Relaxed structures from a DFT study of C on N's site in a stack of monoclinic ZrO2(010) between TiN(001) electrodes with 5.5 more O per nm²

They can include metastable forms and reference structures, such as a clean host or a free molecule. Learned potentials proposed many of the starting structures, and made any amorphous part.

A periodic cell (CN59O124Ti60Zr56), relaxed in r2SCAN:
300
Lattice="10.6607 0 0 3.6445 10.1684 0 0.5174 -0.2549 30.6042" pbc="T T T"
Ti 5.836 7.702 0.007
N 4.842 1.31 0.15
N 11.251 2.254 0.116
N 11.961 6.399 0.14
Ti 9.876 6.653 0.056
N 6.123 9.847 0.107
N 8.938 0.415 0.195
N 7.216 3.035 0.159
N 3.057 3.891 0.196
N 9.571 4.694 0.248
N 5.413 5.622 0.191
N 7.847 7.237 0.228
N 3.684 8.134 0.195
N 10.23 8.942 0.224
Ti 11.328 2.151 2.136
N 0.368 0.08 2.223
Ti 8.98 0.494 2.198
N 6.885 0.918 2.196
Ti 4.803 1.345 2.179
N 2.738 1.761 2.2
N 9.265 2.587 2.198
Ti 7.209 3.015 2.216
N 5.123 3.462 2.172
Ti 3.042 3.829 2.225
N 11.659 4.288 2.171
N 7.503 5.14 2.224
N 3.371 6.02 2.187
Ti 11.979 6.411 2.246
N 9.905 6.817 2.215
N 5.765 7.718 2.195
Ti 3.689 8.188 2.21
N 12.284 8.534 2.196
N 8.152 9.384 2.165
Ti 6.06 9.881 2.175
Ti 9.586 4.668 2.255
Ti 5.426 5.581 2.26
Ti 7.84 7.248 2.263
Ti 10.231 8.975 2.262
N 8.954 0.492 4.347
Ti 6.889 0.911 4.341
N 4.811 1.335 4.316
Ti 2.74 1.747 4.33
N 11.343 2.178 4.32
Ti 9.281 2.591 4.338
N 7.204 3.028 4.327
Ti 5.121 3.449 4.328
N 3.06 3.875 4.329
Ti 11.671 4.272 4.304
N 9.59 4.706 4.35
Ti 7.51 5.139 4.345
N 5.443 5.584 4.34
Ti 3.376 6.01 4.306
N 11.97 6.41 4.335
Ti 9.898 6.827 4.344
Ti 5.759 7.719 4.314
N 3.689 8.13 4.35
N 10.213 8.957 4.346
Ti 8.143 9.393 4.286
N 6.071 9.82 4.323
Ti 0.354 0.086 4.37
N 7.828 7.265 4.354
Ti 12.282 8.549 4.353
Ti 4.802 1.299 6.449
N 2.752 1.756 6.441
Ti 7.232 3.013 6.429
N 5.144 3.457 6.449
Ti 3.048 3.877 6.447
Ti 9.603 4.666 6.445
Ti 5.427 5.613 6.429
Ti 11.995 6.388 6.434
Ti 10.182 8.979 6.439
N 8.134 9.391 6.441
N 0.339 0.075 6.506
Ti 8.951 0.531 6.461
N 6.884 0.912 6.48
Ti 11.345 2.198 6.495
N 9.283 2.595 6.473
N 11.666 4.293 6.489
N 7.517 5.14 6.457
N 3.378 6.006 6.481
N 9.898 6.82 6.482
Ti 7.804 7.306 6.469
N 5.747 7.711 6.481
Ti 3.702 8.104 6.471
N 12.276 8.548 6.489
Ti 6.076 9.82 6.496
N 4.858 1.412 8.412
N 3.124 3.851 8.434
N 5.465 5.556 8.429
N 11.978 6.463 8.422
N 5.952 9.844 8.446
N 11.38 2.165 8.476
N 7.224 3.001 8.507
N 9.574 4.669 8.471
N 10.199 8.94 8.472
N 8.925 0.549 8.594
Ti 5.148 3.469 8.584
C 7.849 7.258 8.562
N 3.653 8.114 8.572
Ti 6.906 0.973 8.695
Ti 7.457 5.16 8.739
Ti 9.9 6.724 8.655
Ti 12.231 8.479 8.694
Ti 0.306 0.141 8.753
Ti 5.756 7.739 8.845
Ti 3.361 6.005 8.922
Ti 2.891 1.626 9.041
Ti 11.764 4.26 8.983
Ti 9.332 2.698 9.076
Ti 8.298 9.224 9.07
O 3.701 0.412 10.297
O 2.101 5.175 10.343
O 5.075 3.387 10.527
O 10.662 3.57 10.483
O 10.138 6.255 10.528
O 10.73 0.543 10.633
O 6.794 0.837 10.594
O 7.451 4.992 10.571
O 4.342 6.126 10.583
O 6.069 8.177 10.577
O 12.007 8.592 10.574
O 2.446 2.523 10.664
O 8.942 8.652 10.787
O 8.571 2.507 10.956
Zr 8.776 0.288 11.513
Zr 3.539 4.421 11.562
Zr 9.134 4.66 11.582
Zr 6.421 2.532 11.861
Zr 11.538 2.165 11.973
Zr 10.567 7.617 11.983
Zr 7.824 9.806 12.011
Zr 5.227 7.223 12.152
O 4.894 1.314 12.82
O 3.643 6.074 12.931
O 9.083 6.291 12.853
O 10.052 1.097 12.999
O 12.036 8.888 13.048
O 2.171 0.953 13.106
O 2.271 3.575 13.067
O 10.344 3.634 13.108
O 4.997 3.714 13.12
O 7.676 3.716 13.115
O 7.47 1.128 13.151
O 4.139 8.595 13.158
O 6.726 8.597 13.194
O 11.626 6.338 13.313
O 9.38 8.832 13.268
O 6.385 6.171 13.408
Zr 13.29 7.412 14.09
Zr 3.593 2.299 14.152
Zr 8.925 2.343 14.194
Zr 8.028 7.311 14.25
Zr 6.225 4.548 14.637
Zr 11.572 4.647 14.585
Zr 5.338 9.629 14.585
Zr 10.733 9.716 14.643
O 3.437 0.578 15.284
O 8.719 0.66 15.408
O 2.529 5.726 15.367
O 7.888 5.665 15.427
O 2.138 3.206 15.682
O 4.785 3.2 15.668
O 7.467 3.175 15.738
O 10.149 3.25 15.672
O 3.896 8.305 15.68
O 9.249 8.29 15.736
O 11.902 8.324 15.698
O 6.561 8.298 15.751
O 0.77 0.638 15.977
O 6.064 0.647 16.002
O 5.24 5.685 16.048
O 10.569 5.718 16.02
Zr 3.54 4.615 16.754
Zr 8.906 4.588 16.814
Zr 8.016 9.683 16.776
Zr 13.37 9.688 16.77
Zr 6.18 2.314 17.232
Zr 11.531 2.32 17.202
Zr 5.314 7.394 17.225
Zr 10.656 7.409 17.221
O 4.458 1.234 17.922
O 9.82 1.241 17.93
O 3.601 6.317 17.929
O 8.961 6.312 17.953
O 2.291 3.703 18.252
O 4.958 3.705 18.331
O 7.628 3.699 18.289
O 10.302 3.705 18.329
O 4.104 8.798 18.334
O 6.77 8.785 18.277
O 9.433 8.799 18.345
O 12.102 8.787 18.253
O 1.806 1.227 18.652
O 7.129 1.226 18.668
O 6.271 6.315 18.683
O 11.605 6.32 18.681
Zr 3.518 2.317 19.379
Zr 8.861 2.304 19.385
Zr 7.998 7.397 19.391
Zr 13.33 7.402 19.386
Zr 6.231 4.596 19.831
Zr 11.562 4.602 19.824
Zr 5.379 9.682 19.828
Zr 10.705 9.678 19.83
O 3.463 0.59 20.526
O 8.79 0.589 20.529
O 2.634 5.67 20.525
O 7.958 5.669 20.533
O 2.128 3.207 20.933
O 4.793 3.2 20.873
O 10.117 3.207 20.867
O 3.944 8.284 20.876
O 6.602 8.287 20.942
O 9.271 8.281 20.881
O 11.936 8.286 20.931
O 7.46 3.207 20.966
O 0.776 0.602 21.263
O 6.131 0.584 21.289
O 5.301 5.665 21.304
O 10.621 5.668 21.295
Zr 3.572 4.588 21.995
Zr 8.898 4.586 22.009
Zr 8.038 9.671 21.994
Zr 13.382 9.68 21.987
Zr 6.187 2.32 22.435
Zr 11.509 2.333 22.424
Zr 5.341 7.387 22.447
Zr 10.662 7.395 22.424
O 4.483 1.213 23.141
O 3.615 6.303 23.149
O 8.935 6.316 23.146
O 9.8 1.221 23.18
O 2.302 3.717 23.488
O 7.653 3.706 23.543
O 10.307 3.715 23.532
O 4.088 8.771 23.522
O 6.762 8.765 23.483
O 9.427 8.777 23.532
O 12.091 8.79 23.464
O 4.977 3.695 23.553
O 1.82 1.226 23.804
O 7.154 1.259 23.878
O 6.263 6.293 23.928
O 11.626 6.308 23.876
Zr 3.518 2.301 24.577
Zr 8.889 2.325 24.637
Zr 7.97 7.362 24.605
Zr 13.304 7.369 24.584
Zr 5.311 9.722 25.012
Zr 10.676 9.708 24.97
Zr 6.273 4.559 25.099
Zr 11.598 4.617 25.073
O 3.334 0.609 25.733
O 7.918 5.714 25.831
O 8.639 0.695 25.877
O 2.615 5.681 25.873
O 3.842 8.298 26.047
O 4.827 3.127 26.081
O 2.185 3.168 26.134
O 10.212 3.274 26.051
O 9.2 8.282 26.087
O 11.887 8.38 26.086
O 6.49 8.337 26.184
O 5.878 0.536 26.335
O 11.244 0.669 26.307
O 7.522 3.235 26.305
O 10.567 5.835 26.404
O 5.196 5.6 26.465
Zr 7.896 9.65 27.204
Zr 13.313 9.671 27.236
Zr 3.607 4.418 27.273
Zr 9.077 4.669 27.268
Zr 5.122 7.333 27.52
Zr 6.215 2.113 27.552
Zr 11.559 2.253 27.629
Zr 10.586 7.64 27.589
O 4.431 1.133 28.374
O 4.204 8.923 28.463
O 10.03 3.311 28.578
O 2.06 3.787 28.629
O 12.26 8.381 28.637
O 2.084 0.81 28.663
O 7.438 0.959 28.687
O 10.21 0.977 28.693
O 5.284 3.51 28.706
O 3.896 5.99 28.665
O 9.146 8.786 28.667
O 7.772 4.83 28.768
O 10.144 6.16 28.816
O 6.576 7.606 28.794
Ti 0.761 -0.113 29.955
Ti 3.361 1.233 30.044
Ti 9.799 2.397 30.253
Ti 7.392 0.761 30.483
Ti 12.3 4.009 30.52
Ti 7.963 4.885 30.526
Ti 12.68 8.301 30.544
Ti 5.523 3.337 30.575
Ti 3.892 5.891 30.568
Ti 8.812 9.016 30.585
